Relaxed structures from a DFT study of HF adsorbed on fluorinated hexagonal La2O3(0001), with 15.0 F per nm²

They can include metastable forms and reference structures, such as a clean host or a free molecule. Learned potentials proposed many of the starting structures, and made any amorphous part.

A slab (F19HLa36O45), relaxed in r2SCAN+rVV10 with the first 45 atoms held:
101
Lattice="11.7859 0 0 -5.893 10.2069 0 0 0 28" pbc="T T F"
O 1.963 1.134 5
O 5.891 1.134 5
O 9.82 1.134 5
O -0.001 4.536 5
O 3.927 4.536 5
O 7.856 4.536 5
O -1.966 7.938 5
O 1.963 7.938 5
O 5.891 7.938 5
La -0.001 2.267 5.603
La 3.928 2.267 5.603
La 7.856 2.267 5.603
La -1.965 5.67 5.603
La 1.963 5.67 5.603
La 5.892 5.67 5.603
La -3.93 9.072 5.603
La -0.001 9.072 5.603
La 3.928 9.072 5.603
O 3.926 0 7.106
O 7.855 0 7.106
O 11.784 0 7.106
O 1.962 3.402 7.106
O 5.891 3.402 7.106
O 9.82 3.402 7.106
O -0.002 6.805 7.106
O 3.926 6.805 7.106
O 7.855 6.805 7.106
La 1.96 1.131 8.585
La 5.888 1.131 8.585
La 9.817 1.131 8.585
La -0.005 4.533 8.585
La 3.924 4.533 8.585
La 7.853 4.533 8.585
La -1.969 7.936 8.585
La 1.96 7.936 8.585
La 5.888 7.936 8.585
O -0.004 2.265 9.241
O 3.924 2.265 9.241
O 7.853 2.265 9.241
O -1.968 5.668 9.241
O 1.96 5.668 9.241
O 5.889 5.668 9.241
O -3.933 9.07 9.241
O -0.004 9.07 9.241
O 3.924 9.07 9.241
O 2.007 1.102 10.958
O -2.036 7.896 10.976
O 5.876 7.995 10.975
O 9.706 1.04 11.111
O 5.889 1.278 11.117
O 3.963 4.523 11.142
O 7.942 4.477 11.148
O -0.01 4.57 11.119
O 1.981 7.91 11.131
La 0.022 2.178 11.749
La 7.879 2.246 11.735
La 3.816 2.259 11.675
La 1.971 5.638 11.749
La -1.911 5.739 11.722
La 5.968 5.786 11.712
La 3.939 8.983 11.691
La -3.932 9.088 11.731
La -0.102 9.097 11.746
O 1.746 3.017 13.177
O -0.307 7.216 13.22
O 4.46 6.729 13.252
O 0.306 0.004 13.387
O -4.071 7.219 13.393
O -2.145 10.005 13.377
O -1.31 2.869 13.537
O 1.153 9.942 13.535
F 6.186 4.327 13.652
F 4.316 2.545 14.087
F 3.656 9.219 14.146
F -2.13 5.359 14.239
O 1.943 5.711 14.153
F 7.832 2.39 14.299
La 2.166 1.196 14.763
La 0.161 4.304 14.827
La -2.076 7.822 14.759
La 5.825 8.139 14.77
La 3.979 4.927 14.911
La 1.606 7.917 14.856
La 5.918 1.004 15.137
La 9.947 1.221 15.115
La 7.793 4.538 15.533
F -3.92 9.133 15.63
F 0.229 2.111 15.855
F 2.33 3.583 15.916
F 5.963 5.989 15.882
F -0.132 6.408 15.915
F -0.282 8.993 15.899
F 3.578 7.087 15.956
F 7.963 0.317 16.174
F 5.959 3.234 16.173
F 3.894 0.901 16.279
F 9.672 3.367 16.263
F 5.197 9.787 16.297
F -3.148 6.564 16.509
H 8.177 5.819 17.822
F 7.782 4.994 18.106

A slab (F19HLa36O45), relaxed in r2SCAN+rVV10 with the first 45 atoms held:
101
Lattice="11.7859 0 0 -5.893 10.2069 0 0 0 28" pbc="T T F"
O 1.963 1.134 5
O 5.891 1.134 5
O 9.82 1.134 5
O -0.001 4.536 5
O 3.927 4.536 5
O 7.856 4.536 5
O -1.966 7.938 5
O 1.963 7.938 5
O 5.891 7.938 5
La -0.001 2.267 5.603
La 3.928 2.267 5.603
La 7.856 2.267 5.603
La -1.965 5.67 5.603
La 1.963 5.67 5.603
La 5.892 5.67 5.603
La -3.93 9.072 5.603
La -0.001 9.072 5.603
La 3.928 9.072 5.603
O 3.926 0 7.106
O 7.855 0 7.106
O 11.784 0 7.106
O 1.962 3.402 7.106
O 5.891 3.402 7.106
O 9.82 3.402 7.106
O -0.002 6.805 7.106
O 3.926 6.805 7.106
O 7.855 6.805 7.106
La 1.96 1.131 8.585
La 5.888 1.131 8.585
La 9.817 1.131 8.585
La -0.005 4.533 8.585
La 3.924 4.533 8.585
La 7.853 4.533 8.585
La -1.969 7.936 8.585
La 1.96 7.936 8.585
La 5.888 7.936 8.585
O -0.004 2.265 9.241
O 3.924 2.265 9.241
O 7.853 2.265 9.241
O -1.968 5.668 9.241
O 1.96 5.668 9.241
O 5.889 5.668 9.241
O -3.933 9.07 9.241
O -0.004 9.07 9.241
O 3.924 9.07 9.241
O 2.004 1.095 10.945
O -2.019 7.906 10.98
O 5.875 7.991 10.973
O 9.697 1.035 11.108
O 5.897 1.275 11.128
O 3.973 4.521 11.139
O 7.937 4.491 11.139
O -0.016 4.574 11.119
O 1.972 7.912 11.166
La 0.02 2.17 11.724
La 3.812 2.251 11.66
La 7.889 2.267 11.737
La 1.979 5.621 11.738
La -1.917 5.744 11.732
La 5.966 5.791 11.728
La 3.947 8.981 11.705
La -3.932 9.084 11.733
La -0.104 9.11 11.761
O 1.734 2.99 13.149
O -0.325 7.227 13.244
O 4.443 6.748 13.258
O 0.254 0.001 13.374
O -4.076 7.294 13.394
O -2.13 10.03 13.373
O -1.339 2.86 13.485
O 1.172 9.978 13.603
F 6.222 4.435 13.723
F 4.317 2.566 14.039
O 1.92 5.666 14.128
F -2.213 5.349 14.227
F 3.612 9.206 14.18
F 7.798 2.458 14.284
La 2.157 1.201 14.734
La 0.119 4.285 14.81
La -2.114 7.804 14.807
La 1.565 7.833 14.796
La 5.806 8.144 14.792
La 3.993 4.916 14.937
La 9.921 1.245 15.042
La 5.872 1.037 15.113
F -3.95 9.156 15.641
La 7.775 4.518 15.714
F 0.21 2.064 15.797
F 2.306 3.557 15.888
F 5.935 6.016 15.946
F -0.165 6.393 15.906
F -0.223 9.014 15.903
F 3.512 7.054 15.969
F 5.745 3.319 16.103
F -1.954 3.444 16.16
F 3.876 0.889 16.266
F 5.089 9.797 16.289
F 7.905 1.03 16.526
F -3.215 6.517 16.465
H 7.85 2.161 17.474
F 7.791 3.054 17.859

A slab (F19HLa36O45), relaxed in r2SCAN+rVV10 with the first 45 atoms held:
101
Lattice="11.7859 0 0 -5.893 10.2069 0 0 0 28" pbc="T T F"
O 1.963 1.134 5
O 5.891 1.134 5
O 9.82 1.134 5
O -0.001 4.536 5
O 3.927 4.536 5
O 7.856 4.536 5
O -1.966 7.938 5
O 1.963 7.938 5
O 5.891 7.938 5
La -0.001 2.267 5.603
La 3.928 2.267 5.603
La 7.856 2.267 5.603
La -1.965 5.67 5.603
La 1.963 5.67 5.603
La 5.892 5.67 5.603
La -3.93 9.072 5.603
La -0.001 9.072 5.603
La 3.928 9.072 5.603
O 3.926 0 7.106
O 7.855 0 7.106
O 11.784 0 7.106
O 1.962 3.402 7.106
O 5.891 3.402 7.106
O 9.82 3.402 7.106
O -0.002 6.805 7.106
O 3.926 6.805 7.106
O 7.855 6.805 7.106
La 1.96 1.131 8.585
La 5.888 1.131 8.585
La 9.817 1.131 8.585
La -0.005 4.533 8.585
La 3.924 4.533 8.585
La 7.853 4.533 8.585
La -1.969 7.936 8.585
La 1.96 7.936 8.585
La 5.888 7.936 8.585
O -0.004 2.265 9.241
O 3.924 2.265 9.241
O 7.853 2.265 9.241
O -1.968 5.668 9.241
O 1.96 5.668 9.241
O 5.889 5.668 9.241
O -3.933 9.07 9.241
O -0.004 9.07 9.241
O 3.924 9.07 9.241
O 1.985 1.124 10.951
O -2.023 7.897 10.979
O 5.878 7.989 10.963
O 9.707 1.04 11.111
O 5.879 1.268 11.1
O 7.948 4.47 11.145
O 1.987 7.915 11.135
O 3.969 4.521 11.155
O -0.011 4.565 11.162
La 3.812 2.248 11.677
La 7.865 2.233 11.736
La -1.923 5.745 11.724
La 1.987 5.651 11.746
La 5.984 5.786 11.718
La 3.956 8.981 11.691
La -3.934 9.1 11.723
La -0.096 9.098 11.749
La 0.001 2.163 11.76
O 1.729 3.01 13.186
O 4.498 6.746 13.255
O -0.287 7.212 13.253
O -4.053 7.24 13.352
O -2.183 10.03 13.357
O -5.556 10.197 13.373
O 1.14 9.973 13.528
O -1.317 2.841 13.622
F 6.251 4.406 13.709
F 4.355 2.554 14.066
F 3.682 9.231 14.134
F 7.795 2.389 14.234
F -2.102 5.338 14.244
O 1.993 5.739 14.153
La 0.251 4.296 14.719
La -2.104 7.838 14.723
La 2.155 1.193 14.78
La 5.852 8.125 14.778
La 4.04 4.936 14.931
La 1.631 7.973 14.863
La 5.956 1.036 15.191
La 9.903 1.193 15.191
La 7.863 4.524 15.616
F -3.91 9.154 15.642
F 0.177 2.17 15.875
F 2.359 3.574 15.887
F 6.003 5.981 15.928
F 3.62 7.11 15.949
F -0.33 9.003 15.859
F -0.109 6.448 16.047
F 7.942 0.007 16.126
F 5.896 3.304 16.172
F 3.908 0.942 16.278
F 5.241 9.79 16.3
F -3.193 6.56 16.4
F 8.771 2.68 16.636
H -0.916 5.537 16.778
F -1.317 4.643 16.902

A slab (F19HLa36O45), relaxed in r2SCAN+rVV10 with the first 45 atoms held:
101
Lattice="11.7859 0 0 -5.893 10.2069 0 0 0 28" pbc="T T F"
O 1.963 1.134 5
O 5.891 1.134 5
O 9.82 1.134 5
O -0.001 4.536 5
O 3.927 4.536 5
O 7.856 4.536 5
O -1.966 7.938 5
O 1.963 7.938 5
O 5.891 7.938 5
La -0.001 2.267 5.603
La 3.928 2.267 5.603
La 7.856 2.267 5.603
La -1.965 5.67 5.603
La 1.963 5.67 5.603
La 5.892 5.67 5.603
La -3.93 9.072 5.603
La -0.001 9.072 5.603
La 3.928 9.072 5.603
O 3.926 0 7.106
O 7.855 0 7.106
O 11.784 0 7.106
O 1.962 3.402 7.106
O 5.891 3.402 7.106
O 9.82 3.402 7.106
O -0.002 6.805 7.106
O 3.926 6.805 7.106
O 7.855 6.805 7.106
La 1.96 1.131 8.585
La 5.888 1.131 8.585
La 9.817 1.131 8.585
La -0.005 4.533 8.585
La 3.924 4.533 8.585
La 7.853 4.533 8.585
La -1.969 7.936 8.585
La 1.96 7.936 8.585
La 5.888 7.936 8.585
O -0.004 2.265 9.241
O 3.924 2.265 9.241
O 7.853 2.265 9.241
O -1.968 5.668 9.241
O 1.96 5.668 9.241
O 5.889 5.668 9.241
O -3.933 9.07 9.241
O -0.004 9.07 9.241
O 3.924 9.07 9.241
O 2.007 1.103 10.958
O -2.036 7.896 10.976
O 5.876 7.995 10.975
O 9.706 1.04 11.11
O 5.888 1.278 11.117
O 3.963 4.524 11.142
O 7.941 4.478 11.149
O -0.01 4.57 11.119
O 1.981 7.91 11.131
La 0.022 2.179 11.749
La 7.879 2.246 11.735
La 3.816 2.26 11.675
La 1.971 5.639 11.749
La -1.911 5.74 11.722
La 5.968 5.786 11.712
La 3.939 8.983 11.69
La -3.932 9.088 11.731
La -0.102 9.097 11.745
O 1.745 3.017 13.177
O -0.306 7.216 13.221
O 4.459 6.73 13.251
O 0.305 0.004 13.387
O -4.071 7.22 13.393
O -2.146 10.005 13.377
O -1.311 2.87 13.537
O 1.153 9.943 13.534
F 6.184 4.33 13.654
F 4.316 2.546 14.086
F 3.656 9.22 14.146
F -2.131 5.36 14.239
O 1.943 5.712 14.153
F 7.83 2.393 14.299
La 2.165 1.197 14.763
La 0.161 4.305 14.826
La -2.077 7.822 14.759
La 5.824 8.14 14.77
La 3.979 4.928 14.912
La 1.606 7.918 14.855
La 5.917 1.005 15.136
La 9.946 1.222 15.114
La 7.792 4.539 15.534
F -3.92 9.134 15.63
F 0.228 2.112 15.854
F 2.33 3.584 15.915
F 5.963 5.991 15.883
F -0.132 6.409 15.915
F -0.282 8.994 15.898
F 3.578 7.088 15.955
F 7.962 0.319 16.174
F 5.958 3.235 16.173
F 3.894 0.902 16.279
F 9.671 3.367 16.264
F 5.197 9.789 16.296
F -3.147 6.564 16.51
H 8.166 5.825 17.822
F 7.768 5.002 18.107
